Relaxed structures from a DFT study of Mo on Au's site at the intrinsic stacking fault on (111) in Au (Fm-3m)

They can include metastable forms and reference structures, such as a clean host or a free molecule. Learned potentials proposed many of the starting structures, and made any amorphous part.

A guest at one site (Au131Mo, net moment 3.2 μB), relaxed in r2SCAN:
132
Lattice="8.7494 -5.0515 0 0 10.1029 0 0 0 26.2413" pbc="T T T"
Au 5.833 -3.368 2.36
Au 1.458 -0.842 2.362
Au 4.373 -0.841 2.358
Au 7.291 -0.842 2.36
Au 0 1.684 2.362
Au 2.917 1.684 2.362
Au 5.833 1.684 2.36
Au 1.458 4.208 2.358
Au 4.374 4.21 2.36
Au 7.293 4.211 2.358
Au 0 6.735 2.36
Au 2.917 6.735 2.36
Au 7.291 -4.209 4.742
Au 5.831 -1.683 4.738
Au 8.748 -1.684 4.742
Au 1.458 0.842 4.742
Au 4.375 0.843 4.742
Au 7.291 0.842 4.742
Au 2.917 3.368 4.742
Au 5.835 3.369 4.738
Au 1.458 5.891 4.738
Au 4.375 5.893 4.742
Au 0 8.418 4.742
Au 2.916 8.418 4.742
Au 7.292 -2.526 7.126
Au 0 0 7.122
Au 2.917 0 7.122
Au 5.832 0.001 7.121
Au 8.748 -0.001 7.121
Au 1.458 2.526 7.122
Au 4.374 2.525 7.126
Au 7.293 2.526 7.121
Au 2.917 5.05 7.121
Au 5.833 5.053 7.121
Au 1.458 7.578 7.126
Au 4.373 7.577 7.121
Au 5.834 -3.369 9.506
Au 1.458 -0.829 9.517
Au 4.385 -0.848 9.496
Au 7.293 -0.843 9.506
Au 0.011 1.677 9.517
Au 2.905 1.677 9.517
Au 5.831 1.683 9.506
Au 1.458 4.221 9.496
Au 4.373 4.209 9.506
Au 7.281 4.204 9.496
Au 0 6.737 9.506
Au 2.916 6.737 9.506
Au 7.313 -4.212 11.897
Au 2.907 -1.664 11.897
Au 5.833 -1.684 11.897
Mo 1.458 0.842 11.895
Au 4.353 0.84 11.897
Au 7.291 0.842 11.897
Au 0.013 3.35 11.897
Au 2.904 3.35 11.897
Au 5.833 3.368 11.897
Au 1.458 5.893 11.897
Au 4.375 5.893 11.897
Au 0.009 8.439 11.897
Au 5.837 -3.37 14.302
Au 4.389 -0.85 14.311
Au 1.458 -0.823 14.286
Au 7.296 -0.845 14.302
Au 0.016 1.675 14.286
Au 2.9 1.675 14.286
Au 5.828 1.681 14.302
Au 1.458 4.226 14.311
Au 4.37 4.207 14.302
Au 7.277 4.201 14.311
Au 0 6.74 14.302
Au 2.916 6.74 14.302
Au 7.29 -4.205 16.695
Au 5.83 -1.682 16.695
Au 8.745 -1.685 16.695
Au 1.458 0.842 16.697
Au 4.376 0.846 16.695
Au 7.291 0.842 16.693
Au 2.92 3.366 16.695
Au 5.835 3.369 16.695
Au 1.458 5.89 16.695
Au 4.375 5.893 16.693
Au 0.003 8.416 16.695
Au 2.913 8.416 16.695
Au 4.378 -2.527 19.077
Au 7.291 -2.526 19.077
Au 2.917 -0.001 19.073
Au 5.836 -0.002 19.077
Au 1.458 2.527 19.073
Au 4.375 2.526 19.077
Au 7.288 2.524 19.077
Au 5.83 5.049 19.077
Au 0.001 5.055 19.077
Au 2.916 5.055 19.077
Au 8.748 5.051 19.073
Au 1.458 7.577 19.077
Au 1.458 -0.843 21.455
Au 4.373 -0.841 21.455
Au 7.293 -0.842 21.459
Au -0.001 1.684 21.455
Au 2.917 1.684 21.455
Au 5.832 1.682 21.459
Au 8.748 1.686 21.459
Au 1.458 4.208 21.455
Au 4.373 4.21 21.459
Au 7.292 4.21 21.455
Au 2.918 6.737 21.459
Au 5.834 6.733 21.459
Au 7.292 -4.21 23.84
Au 2.917 -1.683 23.84
Au 5.833 -1.684 23.836
Au 1.458 0.842 23.833
Au 4.374 0.841 23.84
Au 7.291 0.842 23.84
Au 0.001 3.367 23.84
Au 2.915 3.367 23.84
Au 5.833 3.368 23.836
Au 1.458 5.893 23.836
Au 4.375 5.893 23.84
Au 0 8.42 23.84
Au 4.375 -2.525 26.22
Au 7.292 -2.526 26.219
Au 0.002 0.001 26.22
Au 2.914 0.001 26.22
Au 5.833 -0.001 26.22
Au 1.458 2.523 26.22
Au 4.374 2.526 26.219
Au 7.29 2.526 26.22
Au 0.001 5.052 26.22
Au 2.916 5.052 26.22
Au 5.833 5.051 26.22
Au 1.458 7.578 26.219

A guest at one site (Au131Mo, net moment 3 μB), relaxed in r2SCAN:
132
Lattice="8.7494 -5.0515 0 0 10.1029 0 0 0 26.2413" pbc="T T T"
Au 5.833 -3.368 2.356
Au 1.459 -0.842 2.362
Au 4.374 -0.842 2.362
Au 7.29 -0.841 2.355
Au 0 1.684 2.362
Au 2.916 1.684 2.365
Au 5.833 1.684 2.362
Au 1.458 4.209 2.362
Au 4.375 4.209 2.362
Au 7.293 4.21 2.355
Au 0 6.735 2.356
Au 2.916 6.734 2.355
Au 7.29 -4.208 4.738
Au 2.916 -1.683 4.745
Au 5.833 -1.686 4.738
Au 1.458 0.842 4.746
Au 4.375 0.842 4.746
Au 7.293 0.843 4.738
Au 0.001 3.367 4.745
Au 2.916 3.367 4.746
Au 5.832 3.367 4.745
Au 1.456 5.894 4.738
Au 4.376 5.894 4.738
Au 0 8.417 4.738
Au 4.377 -2.52 7.126
Au 7.295 -2.53 7.126
Au 2.916 0.012 7.142
Au 5.849 -0.01 7.111
Au 1.469 2.52 7.142
Au 4.364 2.52 7.142
Au 7.287 2.521 7.126
Au 8.733 5.042 7.111
Au 0.006 5.051 7.126
Au 2.916 5.071 7.111
Au 5.827 5.051 7.126
Au 1.456 7.583 7.126
Au 5.833 -3.368 9.505
Au 1.469 -0.823 9.505
Au 4.364 -0.823 9.505
Au 7.291 -0.842 9.505
Au 0.021 1.684 9.505
Mo 2.916 1.684 9.502
Au 5.811 1.684 9.505
Au 1.469 4.191 9.505
Au 4.364 4.191 9.505
Au 7.291 4.21 9.505
Au 0 6.735 9.505
Au 2.916 6.735 9.505
Au 7.298 -4.203 11.894
Au 5.824 -1.681 11.894
Au 8.729 -1.672 11.912
Au 7.284 0.848 11.894
Au 1.474 0.851 11.877
Au 4.359 0.851 11.877
Au 2.916 3.35 11.877
Au 5.854 3.38 11.912
Au 1.456 5.884 11.894
Au 4.377 5.884 11.894
Au 0.009 8.422 11.894
Au 2.916 8.395 11.912
Au 5.833 -3.368 14.301
Au 1.456 -0.841 14.303
Au 4.377 -0.841 14.303
Au 7.289 -0.841 14.303
Au 0 1.681 14.303
Au 2.916 1.684 14.3
Au 5.833 1.681 14.303
Au 1.46 4.211 14.303
Au 4.373 4.211 14.303
Au 7.294 4.211 14.303
Au 0 6.735 14.301
Au 2.916 6.733 14.303
Au 5.835 -1.686 16.697
Au 8.747 -1.683 16.692
Au 1.459 0.842 16.691
Au 4.374 0.842 16.691
Au 7.294 0.841 16.697
Au 2.916 3.367 16.691
Au 5.835 3.369 16.692
Au 8.748 3.366 16.697
Au 1.458 5.896 16.697
Au 4.375 5.896 16.697
Au 7.289 5.893 16.697
Au 2.916 8.417 16.692
Au 4.375 -2.524 19.078
Au 7.293 -2.527 19.078
Au 0.001 0 19.072
Au 2.916 -0.001 19.071
Au 5.832 0 19.072
Au 1.457 2.526 19.071
Au 4.375 2.526 19.071
Au 7.29 2.524 19.078
Au 0.002 5.051 19.078
Au 2.916 5.051 19.072
Au 5.831 5.051 19.078
Au 1.458 7.579 19.078
Au 2.916 1.684 21.45
Au 5.833 -3.368 21.458
Au 1.458 -0.84 21.458
Au 4.375 -0.84 21.458
Au 7.291 -0.842 21.455
Au 0.002 1.683 21.458
Au 5.831 1.683 21.458
Au 1.46 4.208 21.458
Au 4.373 4.208 21.458
Au 7.292 4.21 21.455
Au 0 6.735 21.458
Au 2.916 6.735 21.455
Au 2.916 -1.683 23.836
Au 5.834 -1.683 23.838
Au 1.461 0.843 23.839
Au 4.372 0.843 23.839
Au 7.291 0.841 23.838
Au 0.001 3.367 23.836
Au 2.916 3.364 23.839
Au 5.832 3.367 23.836
Au 8.748 3.368 23.838
Au 1.459 5.894 23.838
Au 4.374 5.894 23.838
Au 7.291 5.892 23.838
Au 4.375 -2.525 26.219
Au 7.292 -2.526 26.219
Au 0.002 0.001 26.217
Au 2.916 0 26.223
Au 5.831 0.001 26.217
Au 1.458 2.526 26.223
Au 4.375 2.526 26.223
Au 7.29 2.525 26.219
Au 2.916 5.049 26.217
Au 0.001 5.051 26.219
Au 5.832 5.051 26.219
Au 1.458 7.578 26.219

A guest at one site (Au131Mo, net moment 3 μB), relaxed in r2SCAN:
132
Lattice="8.7494 -5.0515 0 0 10.1029 0 0 0 26.2413" pbc="T T T"
Au 5.834 -3.368 2.364
Au 1.458 -0.842 2.365
Au 4.377 -0.841 2.355
Au 7.29 -0.841 2.355
Au 0 1.683 2.365
Au 2.915 1.683 2.364
Au 5.833 1.682 2.355
Au 1.46 4.211 2.355
Au 4.373 4.21 2.355
Au 7.292 4.21 2.365
Au 0 6.737 2.364
Au 2.917 6.733 2.355
Au 2.934 -1.694 4.728
Au 5.839 -1.685 4.744
Au 4.371 0.837 4.744
Au 7.289 0.848 4.744
Au 0 3.388 4.728
Au 2.91 3.367 4.744
Au 5.815 3.358 4.728
Au 1.461 5.899 4.744
Au 4.379 5.888 4.744
Au 7.302 -4.216 4.762
Au 1.447 0.836 4.762
Au 0 8.432 4.762
Au 4.375 -2.526 7.124
Au 7.302 -2.544 7.124
Mo 0 0 7.124
Au 2.895 0 7.124
Au 5.833 0 7.123
Au 1.448 2.507 7.124
Au 4.375 2.526 7.124
Au 7.302 2.544 7.124
Au 0 5.052 7.124
Au 2.916 5.051 7.123
Au 5.854 5.051 7.124
Au 1.448 7.596 7.124
Au 5.816 -3.358 9.519
Au 1.447 -0.835 9.485
Au 4.371 -0.837 9.502
Au 7.289 -0.848 9.502
Au 0 1.671 9.485
Au 2.934 1.694 9.519
Au 5.839 1.685 9.502
Au 1.461 4.204 9.502
Au 4.378 4.215 9.502
Au 7.302 4.216 9.485
Au 0 6.716 9.519
Au 2.91 6.736 9.502
Au 7.292 -4.21 11.893
Au 2.914 -1.682 11.891
Au 5.832 -1.682 11.902
Au 1.457 0.841 11.893
Au 4.376 0.842 11.902
Au 7.29 0.841 11.902
Au 0 3.365 11.891
Au 2.917 3.369 11.902
Au 5.835 3.369 11.891
Au 1.459 5.892 11.902
Au 4.373 5.893 11.902
Au 0 8.42 11.893
Au 5.832 -3.367 14.305
Au 1.458 -0.842 14.299
Au 4.376 -0.844 14.304
Au 7.292 -0.84 14.304
Au 0 1.684 14.299
Au 2.917 1.684 14.305
Au 5.831 1.683 14.304
Au 1.457 4.212 14.304
Au 4.373 4.208 14.304
Au 7.291 4.21 14.299
Au 0 6.735 14.305
Au 2.919 6.735 14.304
Au 7.291 -4.209 16.691
Au 2.916 -1.683 16.691
Au 5.835 -1.684 16.697
Au 1.459 0.842 16.691
Au 4.374 0.84 16.697
Au 7.29 0.844 16.697
Au 0 3.367 16.691
Au 2.914 3.368 16.697
Au 5.834 3.368 16.691
Au 1.459 5.895 16.697
Au 4.376 5.891 16.697
Au 0 8.418 16.691
Au 4.375 -2.526 19.073
Au 7.293 -2.526 19.076
Au 0 0 19.069
Au 2.915 -0.001 19.076
Au 5.833 0 19.077
Au 1.456 2.525 19.076
Au 4.375 2.526 19.073
Au 7.291 2.528 19.076
Au 5.835 5.05 19.076
Au 0 5.051 19.073
Au 2.916 5.051 19.077
Au 1.459 7.579 19.076
Au 5.834 -3.368 21.454
Au 1.455 -0.84 21.457
Au 4.375 -0.843 21.456
Au 7.292 -0.841 21.456
Au 0 1.68 21.457
Au 2.916 1.683 21.454
Au 5.832 1.684 21.456
Au 1.457 4.21 21.456
Au 4.375 4.208 21.456
Au 7.294 4.211 21.457
Au 0 6.736 21.454
Au 2.918 6.736 21.456
Au 7.291 -4.21 23.842
Au 2.914 -1.683 23.835
Au 5.834 -1.685 23.837
Au 1.458 0.842 23.842
Au 4.373 0.841 23.837
Au 7.291 0.843 23.837
Au 0 3.365 23.835
Au 2.915 3.367 23.837
Au 5.835 3.369 23.835
Au 1.458 5.895 23.837
Au 4.376 5.893 23.837
Au 0 8.419 23.842
Au 4.373 -2.525 26.214
Au 7.291 -2.526 26.222
Au 0 0 26.225
Au 2.916 0 26.222
Au 5.833 0 26.215
Au 1.458 2.525 26.222
Au 4.376 2.526 26.214
Au 7.292 2.526 26.222
Au 0 5.05 26.214
Au 2.916 5.051 26.215
Au 5.833 5.052 26.222
Au 1.458 7.577 26.222

A guest at one site (Au131Mo, net moment 2.9 μB), relaxed in r2SCAN:
132
Lattice="8.7494 -5.0515 0 0 10.1029 0 0 0 26.2413" pbc="T T T"
Au 2.916 0.013 -0.002
Au 1.469 2.519 -0.002
Au 4.363 2.519 -0.002
Au 5.833 -3.368 2.361
Au 1.469 -0.823 2.36
Au 4.364 -0.823 2.36
Au 7.291 -0.842 2.361
Au 0.022 1.684 2.36
Mo 2.916 1.684 2.361
Au 5.811 1.684 2.36
Au 1.469 4.191 2.36
Au 4.364 4.191 2.36
Au 7.291 4.21 2.361
Au 0 6.735 2.361
Au 2.916 6.735 2.361
Au 7.295 -4.204 4.74
Au 5.826 -1.683 4.74
Au 1.469 0.848 4.722
Au 4.363 0.848 4.722
Au 7.287 0.847 4.74
Au 2.916 3.355 4.722
Au 1.456 5.887 4.74
Au 4.377 5.887 4.74
Au 0.007 8.42 4.74
Au 8.732 -1.674 4.756
Au 5.851 3.378 4.756
Au 2.916 8.399 4.756
Au 4.376 -2.527 7.128
Au 7.289 -2.527 7.128
Au 0.002 0.001 7.12
Au 2.916 0 7.119
Au 5.831 0.001 7.12
Au 1.459 2.526 7.119
Au 4.374 2.526 7.119
Au 7.293 2.525 7.128
Au 2.916 5.05 7.12
Au 0 5.054 7.128
Au 5.833 5.054 7.128
Au 1.456 7.576 7.128
Au 5.833 -3.368 9.509
Au 1.458 -0.841 9.503
Au 4.375 -0.841 9.503
Au 7.293 -0.843 9.509
Au 0 1.683 9.503
Au 2.916 1.684 9.5
Au 5.832 1.683 9.503
Au 1.459 4.209 9.503
Au 4.374 4.209 9.503
Au 7.29 4.209 9.509
Au 0 6.735 9.509
Au 2.916 6.737 9.509
Au 7.291 -4.21 11.898
Au 2.916 -1.681 11.898
Au 5.833 -1.683 11.898
Au 1.458 0.842 11.893
Au 4.375 0.842 11.893
Au 7.291 0.841 11.898
Au 0.002 3.366 11.898
Au 2.916 3.367 11.893
Au 5.83 3.366 11.898
Au 1.459 5.893 11.898
Au 4.374 5.893 11.898
Au 0 8.42 11.898
Au 5.833 -3.368 14.304
Au 1.458 -0.84 14.303
Au 4.375 -0.84 14.303
Au 7.292 -0.842 14.3
Au 0.001 1.682 14.303
Au 2.916 1.684 14.297
Au 5.832 1.682 14.303
Au 1.46 4.209 14.303
Au 4.373 4.209 14.303
Au 7.291 4.209 14.3
Au 0 6.735 14.304
Au 2.916 6.736 14.3
Au 2.916 -1.682 16.692
Au 5.834 -1.683 16.694
Au 1.461 0.844 16.695
Au 4.372 0.844 16.695
Au 7.291 0.841 16.694
Au 0.001 3.367 16.692
Au 2.916 3.364 16.695
Au 5.832 3.367 16.692
Au 8.748 3.368 16.694
Au 1.459 5.894 16.694
Au 4.374 5.894 16.694
Au 7.291 5.892 16.694
Au 4.375 -2.524 19.074
Au 7.292 -2.526 19.074
Au 0.002 0.001 19.072
Au 2.916 0 19.079
Au 5.831 0.001 19.072
Au 1.458 2.526 19.079
Au 4.375 2.526 19.079
Au 7.29 2.525 19.074
Au 2.916 5.049 19.072
Au 0.001 5.051 19.074
Au 5.832 5.051 19.074
Au 1.458 7.579 19.074
Au 5.833 -3.368 21.451
Au 1.459 -0.842 21.459
Au 4.374 -0.842 21.459
Au 7.29 -0.841 21.451
Au 0 1.684 21.459
Au 2.916 1.684 21.462
Au 5.833 1.684 21.459
Au 1.458 4.209 21.459
Au 4.375 4.209 21.459
Au 7.292 4.21 21.451
Au 0 6.735 21.451
Au 2.916 6.734 21.451
Au 7.289 -4.209 23.833
Au 2.916 -1.682 23.842
Au 5.833 -1.686 23.833
Au 1.459 0.842 23.843
Au 4.374 0.842 23.843
Au 7.293 0.843 23.833
Au 0.002 3.367 23.842
Au 2.916 3.367 23.843
Au 5.831 3.367 23.842
Au 1.457 5.895 23.833
Au 4.376 5.895 23.833
Au 0 8.417 23.833
Au 4.377 -2.519 26.223
Au 7.295 -2.531 26.223
Au 5.851 -0.01 26.206
Au 7.287 2.52 26.223
Au 8.731 5.041 26.206
Au 0.007 5.051 26.223
Au 2.916 5.072 26.206
Au 5.826 5.051 26.223
Au 1.456 7.584 26.223

A guest at one site (Au131Mo, net moment 2.9 μB), relaxed in r2SCAN:
132
Lattice="8.7494 -5.0515 0 0 10.1029 0 0 0 26.2413" pbc="T T T"
Au 1.447 -0.835 2.341
Au 0 1.671 2.341
Au 7.302 4.216 2.341
Au 5.815 -3.357 2.374
Au 4.37 -0.836 2.358
Au 7.289 -0.848 2.358
Au 2.934 1.694 2.374
Au 5.84 1.685 2.358
Au 1.461 4.203 2.358
Au 4.379 4.215 2.358
Au 0 6.715 2.374
Au 2.91 6.736 2.358
Au 7.291 -4.21 4.737
Au 2.915 -1.683 4.739
Au 5.833 -1.682 4.747
Au 1.458 0.842 4.737
Au 4.377 0.841 4.747
Au 7.289 0.84 4.747
Au 0 3.366 4.739
Au 2.917 3.37 4.747
Au 5.835 3.369 4.739
Au 1.46 5.892 4.747
Au 4.373 5.893 4.747
Au 0 8.419 4.737
Au 4.376 -2.526 7.129
Au 7.292 -2.526 7.121
Au 0 0 7.118
Au 2.916 0 7.121
Au 5.833 0 7.128
Au 1.458 2.525 7.121
Au 4.374 2.525 7.129
Au 7.291 2.526 7.121
Au 0 5.053 7.129
Au 2.916 5.051 7.128
Au 5.833 5.051 7.121
Au 1.458 7.578 7.121
Au 5.835 -3.369 9.507
Au 1.458 -0.842 9.501
Au 4.374 -0.841 9.506
Au 7.291 -0.843 9.506
Au 0 1.683 9.501
Au 2.914 1.683 9.507
Au 5.834 1.684 9.506
Au 1.458 4.208 9.506
Au 4.376 4.21 9.506
Au 7.292 4.21 9.501
Au 0 6.738 9.507
Au 2.915 6.736 9.506
Au 7.293 -4.211 11.896
Au 2.916 -1.684 11.897
Au 5.832 -1.684 11.897
Au 1.456 0.841 11.896
Au 4.375 0.843 11.897
Au 7.292 0.842 11.897
Au 0 3.367 11.897
Au 2.917 3.367 11.897
Au 5.833 3.368 11.897
Au 1.458 5.893 11.897
Au 4.375 5.894 11.897
Au 0 8.422 11.896
Au 5.833 -3.368 14.301
Au 1.456 -0.841 14.302
Au 4.375 -0.843 14.302
Au 7.292 -0.842 14.302
Au 0 1.681 14.302
Au 2.916 1.684 14.301
Au 5.832 1.684 14.302
Au 1.458 4.21 14.302
Au 4.375 4.209 14.302
Au 7.293 4.211 14.302
Au 0 6.736 14.301
Au 2.917 6.736 14.302
Au 7.292 -4.21 16.697
Au 2.914 -1.683 16.691
Au 5.834 -1.684 16.693
Au 1.458 0.842 16.697
Au 4.374 0.841 16.693
Au 7.291 0.843 16.693
Au 0 3.365 16.691
Au 2.915 3.367 16.693
Au 5.835 3.369 16.691
Au 1.458 5.895 16.693
Au 4.376 5.893 16.693
Au 0 8.42 16.697
Au 4.374 -2.525 19.07
Au 7.291 -2.526 19.077
Au 0 0 19.08
Au 2.916 0 19.077
Au 5.833 0 19.07
Au 1.458 2.525 19.077
Au 4.376 2.526 19.07
Au 7.292 2.526 19.077
Au 0 5.05 19.07
Au 2.916 5.051 19.07
Au 5.833 5.052 19.077
Au 1.458 7.577 19.077
Au 5.835 -3.369 21.46
Au 1.458 -0.842 21.462
Au 4.377 -0.841 21.451
Au 7.289 -0.84 21.451
Au 0 1.683 21.462
Au 2.915 1.683 21.46
Au 5.833 1.682 21.451
Au 1.46 4.211 21.451
Au 4.373 4.21 21.451
Au 7.291 4.21 21.462
Au 0 6.737 21.46
Au 2.917 6.733 21.451
Au 2.934 -1.694 23.824
Au 5.84 -1.685 23.841
Au 4.37 0.836 23.841
Au 7.289 0.848 23.841
Au 0 3.388 23.824
Au 2.91 3.367 23.841
Au 5.815 3.357 23.824
Au 1.461 5.9 23.841
Au 4.379 5.888 23.841
Au 7.302 -4.216 23.858
Au 1.447 0.835 23.858
Au 0 8.432 23.858
Au 4.375 -2.526 26.22
Au 7.302 -2.545 26.22
Mo 0 0 26.22
Au 2.895 0 26.22
Au 5.833 0 26.22
Au 1.447 2.507 26.22
Au 4.375 2.526 26.22
Au 7.302 2.545 26.22
Au 0 5.051 26.22
Au 2.916 5.051 26.22
Au 5.855 5.051 26.22
Au 1.447 7.596 26.22
